Relaxed structures: F-43m AlSb(111)A on P63/mmc WSe2(0001)

4 cells of AlSb(111)A on 7 of WSe2(0001), with [1-10] along [5-4-10]; the film is strained by +0.1% and +0.1% in the plane and −0.1% along its normal. The learned potential PET-MAD placed the film on the substrate, for up to three pairs of terminations. DFT then relaxed up to 6 Å on each side of the interface, with the rest of the substrate held and the rest of the film rigid, and the same atoms of each slab alone.

The interface (28 Al, 28 Sb, 56 Se and 28 W atoms), relaxed in r2SCAN+rVV10:
140
Lattice="-1.6497 8.5719 0 -6.5986 -5.7146 0 0 0 64" pbc="T T F"
Se -6.592 -1.912 7.612
Se -3.293 -1.912 7.612
Se -4.942 0.946 7.612
Se -1.643 0.946 7.612
Se -6.592 3.803 7.612
Se -3.293 3.803 7.612
Se -1.643 6.66 7.612
W -6.595 -3.817 9.275
W -4.945 -0.959 9.275
W -1.646 -0.959 9.275
W -6.595 1.898 9.275
W -3.296 1.898 9.275
W -4.945 4.755 9.275
W -1.646 4.755 9.275
Se -6.595 -1.912 10.936
Se -3.296 -1.912 10.936
Se -4.945 0.945 10.936
Se -1.646 0.945 10.936
Se -6.595 3.803 10.936
Se -3.296 3.803 10.936
Se -1.646 6.66 10.936
Se -6.599 -3.81 14.252
Se -4.949 -0.952 14.252
Se -1.65 -0.952 14.252
Se -6.599 1.905 14.252
Se -3.299 1.905 14.252
Se -4.949 4.762 14.252
Se -1.65 4.762 14.252
W -6.599 -1.905 15.918
W -3.299 -1.905 15.918
W -4.949 0.952 15.918
W -1.65 0.952 15.918
W -6.599 3.81 15.918
W -3.299 3.81 15.918
W -1.65 6.667 15.918
Se -6.599 -3.81 17.584
Se -4.949 -0.952 17.584
Se -1.65 -0.952 17.584
Se -6.599 1.905 17.584
Se -3.299 1.905 17.584
Se -4.949 4.762 17.584
Se -1.65 4.762 17.584
Se -6.599 -1.905 20.794
Se -3.299 -1.905 20.794
Se -4.949 0.952 20.794
Se -1.65 0.952 20.794
Se -6.599 3.81 20.794
Se -3.299 3.81 20.794
Se -1.65 6.667 20.794
W -6.599 -3.81 22.46
W -4.949 -0.952 22.46
W -1.65 -0.952 22.46
W -6.599 1.905 22.46
W -3.299 1.905 22.46
W -4.949 4.762 22.46
W -1.65 4.762 22.46
Se -6.599 -1.905 24.126
Se -3.299 -1.905 24.126
Se -4.949 0.952 24.126
Se -1.65 0.952 24.126
Se -6.599 3.81 24.126
Se -3.299 3.81 24.126
Se -1.65 6.667 24.126
Se -6.595 -3.801 27.327
Se -4.949 -0.947 27.332
Se -1.639 -0.942 27.326
Se -6.587 1.906 27.333
Se -3.291 1.908 27.326
Se -4.941 4.769 27.313
Se -1.64 4.777 27.333
W -6.597 -1.903 29
W -3.293 -1.9 28.983
W -4.935 0.956 29
W -1.643 0.959 28.997
W -6.59 3.816 28.983
W -3.293 3.817 28.983
W -1.645 6.68 29.001
Se -4.942 4.769 30.633
Se -6.586 -3.814 30.661
Se -4.943 -0.96 30.663
Se -1.656 -0.944 30.662
Se -6.578 1.918 30.663
Se -3.285 1.922 30.661
Se -1.654 4.777 30.664
Al -5.095 -1.746 34.076
Sb -3.825 0.558 34.13
Al -5.836 2.23 34.075
Sb -0.943 2.981 34.132
Al -2.262 5.259 34.074
Sb -1.847 7.861 34.135
Sb -4.94 4.791 34.226
Al -4.129 0.499 36.821
Al -0.819 3.336 36.819
Al -1.653 7.626 36.824
Al -4.946 4.78 36.939
Sb -5.785 -4.283 37.769
Sb -2.474 -1.392 37.768
Sb -6.6 0.008 37.751
Sb -3.285 2.863 37.769
Al -5.768 -4.262 40.431
Al -2.469 -1.405 40.431
Al -6.593 0.024 40.431
Al -3.294 2.881 40.431
Sb -4.943 -1.881 41.318
Sb -1.643 0.976 41.318
Sb -5.767 2.405 41.318
Sb -2.468 5.262 41.318
Al -4.943 -1.881 43.989
Al -1.644 0.976 43.989
Al -5.768 2.405 43.989
Al -2.469 5.262 43.989
Sb -4.118 0.5 44.876
Sb -0.819 3.357 44.876
Sb -4.943 4.786 44.876
Sb -1.643 7.643 44.876
Al -4.118 0.5 47.546
Al -0.819 3.357 47.546
Al -4.943 4.786 47.546
Al -1.644 7.643 47.546
Sb -5.767 -4.262 48.433
Sb -2.468 -1.405 48.433
Sb -6.592 0.024 48.433
Sb -3.293 2.881 48.433
Al -5.768 -4.262 51.103
Al -2.469 -1.405 51.103
Al -6.593 0.024 51.103
Al -3.294 2.881 51.103
Sb -4.937 -1.889 51.924
Sb -5.764 2.412 51.923
Sb -2.477 5.259 51.924
Sb -1.643 0.975 52.121
Al -4.826 -2.021 54.576
Al -5.714 2.577 54.574
Al -2.656 5.225 54.572
Al -1.649 0.986 54.897
Sb -4.226 0.478 55.449
Sb -0.785 3.465 55.45
Sb -1.584 7.562 55.44
Sb -4.948 4.782 55.825
Al -6.598 0.035 56.556

The strained slab of F-43m AlSb(111)A alone (28 Al and 28 Sb atoms), relaxed in r2SCAN+rVV10:
56
Lattice="-1.6497 8.5719 0 -6.5986 -5.7146 0 0 0 35.84" pbc="T T F"
Al -5.1 -1.76 6.738
Sb -3.831 0.542 6.703
Al -5.838 2.21 6.735
Sb -0.951 2.998 6.693
Al -2.282 5.265 6.738
Sb -1.849 7.857 6.702
Sb -4.954 4.774 6.788
Al -4.129 0.479 9.394
Al -0.837 3.326 9.386
Al -1.66 7.624 9.394
Al -4.957 4.765 9.51
Sb -5.798 -4.287 10.347
Sb -2.477 -1.409 10.346
Sb -6.609 -0.002 10.328
Sb -3.299 2.847 10.347
Al -5.786 -4.285 13.008
Al -2.486 -1.428 13.008
Al -6.61 0.001 13.008
Al -3.311 2.858 13.008
Sb -4.96 -1.904 13.895
Sb -1.661 0.953 13.895
Sb -5.785 2.382 13.895
Sb -2.486 5.239 13.895
Al -4.961 -1.904 16.565
Al -1.661 0.953 16.565
Al -5.786 2.382 16.565
Al -2.486 5.239 16.565
Sb -4.135 0.477 17.452
Sb -0.836 3.334 17.452
Sb -4.96 4.763 17.452
Sb -1.661 7.62 17.452
Al -4.136 0.477 20.123
Al -0.837 3.334 20.123
Al -4.961 4.763 20.123
Al -1.661 7.62 20.123
Sb -5.785 -4.285 21.009
Sb -2.486 -1.428 21.009
Sb -6.61 0.001 21.009
Sb -3.311 2.858 21.009
Al -5.786 -4.285 23.68
Al -2.486 -1.428 23.68
Al -6.61 0.001 23.68
Al -3.311 2.858 23.68
Sb -4.955 -1.912 24.501
Sb -5.782 2.389 24.5
Sb -2.495 5.236 24.501
Sb -1.661 0.952 24.698
Al -2.674 5.202 27.149
Al -4.844 -2.044 27.152
Al -5.731 2.554 27.15
Al -1.667 0.963 27.473
Sb -4.243 0.455 28.026
Sb -0.803 3.442 28.026
Sb -1.602 7.539 28.016
Sb -4.966 4.759 28.401
Al -6.615 0.012 29.133

The interface (28 Al, 28 Sb, 56 Se and 28 W atoms), relaxed in r2SCAN+rVV10:
140
Lattice="-1.6497 8.5719 0 -6.5986 -5.7146 0 0 0 64" pbc="T T F"
Se -6.592 -1.912 7.047
Se -3.293 -1.912 7.047
Se -4.942 0.946 7.047
Se -1.643 0.946 7.047
Se -6.592 3.803 7.047
Se -3.293 3.803 7.047
Se -1.643 6.66 7.047
W -6.595 -3.817 8.71
W -4.945 -0.959 8.71
W -1.646 -0.959 8.71
W -6.595 1.898 8.71
W -3.296 1.898 8.71
W -4.945 4.755 8.71
W -1.646 4.755 8.71
Se -6.595 -1.912 10.371
Se -3.296 -1.912 10.371
Se -4.945 0.945 10.371
Se -1.646 0.945 10.371
Se -6.595 3.803 10.371
Se -3.296 3.803 10.371
Se -1.646 6.66 10.371
Se -6.599 -3.81 13.687
Se -4.949 -0.952 13.687
Se -1.65 -0.952 13.687
Se -6.599 1.905 13.687
Se -3.299 1.905 13.687
Se -4.949 4.762 13.687
Se -1.65 4.762 13.687
W -6.599 -1.905 15.353
W -3.299 -1.905 15.353
W -4.949 0.952 15.353
W -1.65 0.952 15.353
W -6.599 3.81 15.353
W -3.299 3.81 15.353
W -1.65 6.667 15.353
Se -6.599 -3.81 17.019
Se -4.949 -0.952 17.019
Se -1.65 -0.952 17.019
Se -6.599 1.905 17.019
Se -3.299 1.905 17.019
Se -4.949 4.762 17.019
Se -1.65 4.762 17.019
Se -6.599 -1.905 20.229
Se -3.299 -1.905 20.229
Se -4.949 0.952 20.229
Se -1.65 0.952 20.229
Se -6.599 3.81 20.229
Se -3.299 3.81 20.229
Se -1.65 6.667 20.229
W -6.599 -3.81 21.895
W -4.949 -0.952 21.895
W -1.65 -0.952 21.895
W -6.599 1.905 21.895
W -3.299 1.905 21.895
W -4.949 4.762 21.895
W -1.65 4.762 21.895
Se -6.599 -1.905 23.561
Se -3.299 -1.905 23.561
Se -4.949 0.952 23.561
Se -1.65 0.952 23.561
Se -6.599 3.81 23.561
Se -3.299 3.81 23.561
Se -1.65 6.667 23.561
Se -4.962 -2.853 26.783
Se -6.6 -0.003 26.783
Se -3.301 -0.004 26.783
Se -1.652 2.84 26.782
Se -8.237 2.859 26.782
Se -4.95 2.852 26.784
Se -3.301 5.711 26.764
W -1.638 -0.963 28.429
W -1.663 4.748 28.428
W -4.952 4.772 28.429
W -6.601 -3.814 28.453
W -4.951 -0.954 28.453
W -6.598 1.9 28.453
W -3.301 1.898 28.453
Se -4.947 -2.859 30.116
Se -6.623 -0.016 30.098
Se -3.279 -0.017 30.099
Se -4.949 2.879 30.097
Se -1.654 2.856 30.117
Se -3.3 5.71 30.105
Se -1.652 8.565 30.117
Sb -4.957 0.941 32.734
Al -5.643 -1.07 34.561
Al -2.865 1.347 34.561
Al -6.369 2.54 34.559
Al -3.309 5.7 35.094
Sb -4.232 -3.373 35.301
Sb -0.808 -0.389 35.303
Sb -1.588 3.725 35.302
Sb -4.959 0.944 36.151
Al -4.155 -3.339 38.09
Al -0.822 -0.451 38.094
Al -1.638 3.79 38.091
Al -4.955 0.953 38.658
Sb -6.604 -3.808 39.101
Sb -3.304 -0.95 39.101
Sb -7.429 0.478 39.101
Sb -4.129 3.335 39.101
Al -6.604 -3.808 41.772
Al -3.305 -0.95 41.772
Al -7.429 0.478 41.772
Al -4.13 3.336 41.772
Sb -5.779 -1.427 42.658
Sb -2.48 1.431 42.658
Sb -6.604 2.859 42.658
Sb -3.304 5.717 42.658
Al -5.779 -1.427 45.329
Al -2.48 1.431 45.329
Al -6.604 2.859 45.329
Al -3.305 5.717 45.329
Sb -4.129 -3.331 46.215
Sb -0.83 -0.474 46.215
Sb -4.954 0.955 46.215
Sb -1.655 3.812 46.215
Al -4.13 -3.331 48.886
Al -0.831 -0.474 48.886
Al -4.955 0.955 48.886
Al -1.655 3.812 48.886
Sb -6.604 -3.808 49.773
Sb -3.304 -0.95 49.773
Sb -7.429 0.478 49.773
Sb -4.129 3.335 49.773
Al -4.134 3.336 52.443
Al -6.607 -3.798 52.453
Al -3.326 -0.954 52.453
Al -7.429 0.469 52.452
Sb -5.788 -1.428 53.317
Sb -2.48 1.419 53.334
Sb -6.62 2.854 53.336
Sb -3.308 5.728 53.339
Al -2.928 1.925 55.922
Al -5.965 2.975 55.928
Al -3.529 5.089 55.928
Al -5.795 -1.43 55.997
Sb -4.184 -3.291 57.151
Sb -4.986 0.887 57.161
Sb -1.606 3.811 57.16

The strained slab of F-43m AlSb(111)A alone (28 Al and 28 Sb atoms), relaxed in r2SCAN+rVV10:
56
Lattice="-1.6497 8.5719 0 -6.5986 -5.7146 0 0 0 38.4" pbc="T T F"
Sb -4.968 0.927 6.875
Al -5.643 -1.02 8.807
Al -2.933 1.311 8.807
Al -6.33 2.488 8.807
Al -3.319 5.687 9.445
Sb -4.252 -3.381 9.577
Sb -0.808 -0.396 9.579
Sb -1.598 3.7 9.577
Sb -4.967 0.931 10.448
Al -4.17 -3.353 12.369
Al -0.83 -0.459 12.373
Al -1.645 3.773 12.369
Al -4.964 0.941 12.95
Sb -6.613 -3.821 13.389
Sb -3.314 -0.963 13.389
Sb -7.438 0.466 13.389
Sb -4.139 3.323 13.389
Al -6.614 -3.821 16.059
Al -3.315 -0.963 16.059
Al -7.439 0.466 16.059
Al -4.139 3.323 16.059
Sb -5.788 -1.439 16.946
Sb -2.489 1.418 16.946
Sb -6.613 2.846 16.946
Sb -3.314 5.704 16.946
Al -5.789 -1.439 19.616
Al -2.49 1.418 19.616
Al -6.614 2.846 19.616
Al -3.315 5.704 19.616
Sb -4.139 -3.344 20.503
Sb -0.84 -0.487 20.503
Sb -4.964 0.942 20.503
Sb -1.664 3.799 20.503
Al -4.139 -3.344 23.174
Al -0.84 -0.487 23.174
Al -4.964 0.942 23.174
Al -1.665 3.799 23.174
Sb -6.613 -3.821 24.06
Sb -3.314 -0.963 24.06
Sb -7.438 0.466 24.06
Sb -4.139 3.323 24.06
Al -6.617 -3.811 26.74
Al -3.336 -0.967 26.74
Al -7.439 0.456 26.74
Al -4.144 3.323 26.731
Sb -5.798 -1.441 27.604
Sb -2.49 1.406 27.622
Sb -6.63 2.842 27.623
Sb -3.318 5.715 27.627
Al -2.937 1.912 30.209
Al -5.974 2.962 30.216
Al -3.539 5.076 30.216
Al -5.805 -1.442 30.285
Sb -4.193 -3.304 31.439
Sb -4.996 0.874 31.449
Sb -1.615 3.798 31.448
